ScAl3Se4Te2 (C2)

ScAl3Se4Te2 was built from Sc2Se2Te (Immm; itself a constructed crystal) by replacing 75% of the Sc by Al in an ordered pattern.

We optimised the atoms and lattice with plane-wave PBEsol in our DFT code, keeping the symmetry. We then ran G0W0@r2SCAN (VASP) on the result. For comparison we relaxed it with the machine-learned potential MACE-MPA-0.

Computing times, on virtual CPUs of a shared AMD EPYC server
Method | k-points | One run
PBEsol (our DFT code) | 5×5×5 | 1.6 min on 1 CPU
r2SCAN (our DFT code) | 5×5×5 | 74 s on 1 CPU
HSE06 (our DFT code) | 5×5×5 | 91 s on 6 CPUs
G0W0@r2SCAN (VASP) | 3×3×3 | not given
QSGW (VASP) | 2×2×2 | not given
MACE-MPA-0 | n/a | under 1 s on 1 CPU
One run is the wall time to compute the 10-atom cell from scratch, at fixed geometry with those k-points, plus any analysis of its bands, orbitals and charges, which differs between methods.

A machine-learned potential finds that this structure, once disturbed, distorts and gains at least 55 meV per atom. The G0W0@r2SCAN k-mesh misses a band edge, which was reached by a step of 0.08 eV along the PBEsol bands. Spin-orbit coupling is left out of the properties listed below, though the crystal holds Te.

Property | Method and value
Band gap (eV) | PBEsol gives 0.52, G0W0@r2SCAN gives 1.31
Formation energy (eV/atom) | PBEsol gives −0.783, MACE-MPA-0 gives −0.818
Volume per atom (Å³) | PBEsol gives 24.23, MACE-MPA-0 gives 25.04
Harmonic-mean electron mass (m_e) | PBEsol gives 0.336
Harmonic-mean hole mass (m_e) | PBEsol gives 0.32

In PBEsol the gap is indirect; the valence edge is mainly Te p and Se p. QSGW tends to overestimate gaps. The self-consistent QSGW in the program VASP gives a band gap of 1.50 eV.

At 0 K, PBEsol finds it unstable against strain.

The crystal is monoclinic (C2). Its primitive cell in POSCAR format:
ScAl3Se4Te2
1.0
-5.2018 -3.7809 0
5.2129 -3.7958 0
-2.6065 1.8979 6.1417
Al Sc Se Te
3 1 4 2
Direct
0.5 0.6675 0.3351
0 0.1689 0.3378
0 0.8243 0.6485
0.5 0.3412 0.6824
0.2441 0.559 0.6112
0.7559 0.0522 0.6112
0.245 0.9317 0.3779
0.755 0.4463 0.3779
0.2547 0.2299 0.009
0.7453 0.779 0.009